Relaxed point defects in Al2Ti7O15 (C2/m)

Each is one defect in a periodic cell, named by the atoms that it adds and removes. Nearby atoms may have rearranged, and its site needn't be the most stable one. Unless it was free, the lattice is the bulk crystal's, which may come from another functional.

One O vacancy (Al8O59Ti28, net moment 14.2 μB), relaxed in r2SCAN:
95
Lattice="-9.0292 4.4517 -0.0173 -1.4212 5.9356 9.3343 1.4212 5.9356 -9.3343" pbc="T T T"
Ti -4.463 8.917 -8.917
Al -1.811 8.894 -6.774
Al -1.828 5.947 -6.737
O -0.908 7.413 -6.515
Ti -7.905 11.986 -5.99
Ti -7.983 8.834 -5.943
Ti -4.757 7.472 -5.774
Ti -4.728 10.339 -5.755
O -6.075 8.952 -5.709
O -3.241 5.952 -5.635
O -3.207 8.887 -5.641
O 0.703 5.943 -4.658
O 0.704 8.895 -4.649
O -1.611 4.445 -3.668
O -4.394 7.441 -3.715
O -1.55 7.424 -3.697
O -4.363 10.371 -3.721
O -1.614 10.382 -3.681
Ti -2.869 5.975 -3.617
Ti -2.856 8.859 -3.57
Ti 0.299 4.458 -3.243
Ti 0.34 7.401 -3.246
O -6.657 5.932 -2.855
O -6.666 8.904 -2.863
O -6.651 11.867 -2.87
Al -5.789 7.422 -2.583
Al -5.77 10.382 -2.608
O 0.158 2.951 -1.963
O 0.137 5.934 -1.971
O 0.157 8.912 -1.964
O -3.141 5.945 -1.757
O -3.114 11.879 -1.755
O -3.084 2.948 -1.713
O -3.081 8.904 -1.713
O -5.284 4.448 -0.885
O -5.297 7.418 -0.865
O -5.272 10.391 -0.882
O -5.293 13.353 -0.865
Ti -3.145 4.482 -0.447
Ti -3.138 7.389 -0.434
Ti -3.14 10.422 -0.44
O -1.342 4.444 -0.078
O -1.336 7.423 -0.079
O -1.323 1.423 -0.009
Ti -0.007 5.927 0.027
Ti -9.025 7.427 0.004
O -7.684 8.915 0.045
O -1.329 10.446 0.002
Ti -9.028 13.357 0.019
O -7.734 5.855 0.144
O -7.694 11.859 0.053
O -7.725 14.914 0.14
Ti -5.901 5.918 0.43
Ti -5.88 8.921 0.417
Ti -5.895 11.857 0.432
O -3.73 2.963 0.842
O -3.728 8.906 0.844
O -3.749 5.938 0.865
O -3.759 11.872 0.878
O -5.86 4.442 1.732
O -5.919 7.428 1.707
O -5.904 10.379 1.735
O -5.922 13.365 1.711
O -9.177 7.424 1.978
O -9.181 10.393 1.971
O -9.184 13.357 1.984
Al -3.255 5.943 2.591
Al -3.231 8.908 2.563
O -2.377 4.453 2.844
O -2.361 7.422 2.84
O -2.353 10.403 2.836
Ti -9.385 8.924 3.27
Ti -9.33 11.874 3.255
O -7.424 5.912 3.607
Ti -6.166 7.476 3.556
Ti -6.165 10.344 3.589
O -4.665 5.952 3.697
O -7.479 8.907 3.688
O -4.632 8.901 3.692
O -7.416 11.869 3.666
O -9.736 10.389 4.642
O -9.741 13.341 4.666
O -5.814 7.43 5.618
O -2.97 7.42 5.63
O -5.784 10.369 5.618
Ti -4.291 5.978 5.715
Ti -4.277 8.859 5.766
Ti -1.118 4.393 6.012
Ti -1.07 7.466 6.009
O -8.094 8.903 6.484
Al -7.196 10.38 6.722
Al -7.211 7.423 6.75
O -1.281 5.932 7.28
Ti -4.556 7.384 8.91
Ti -1.424 5.924 9.087
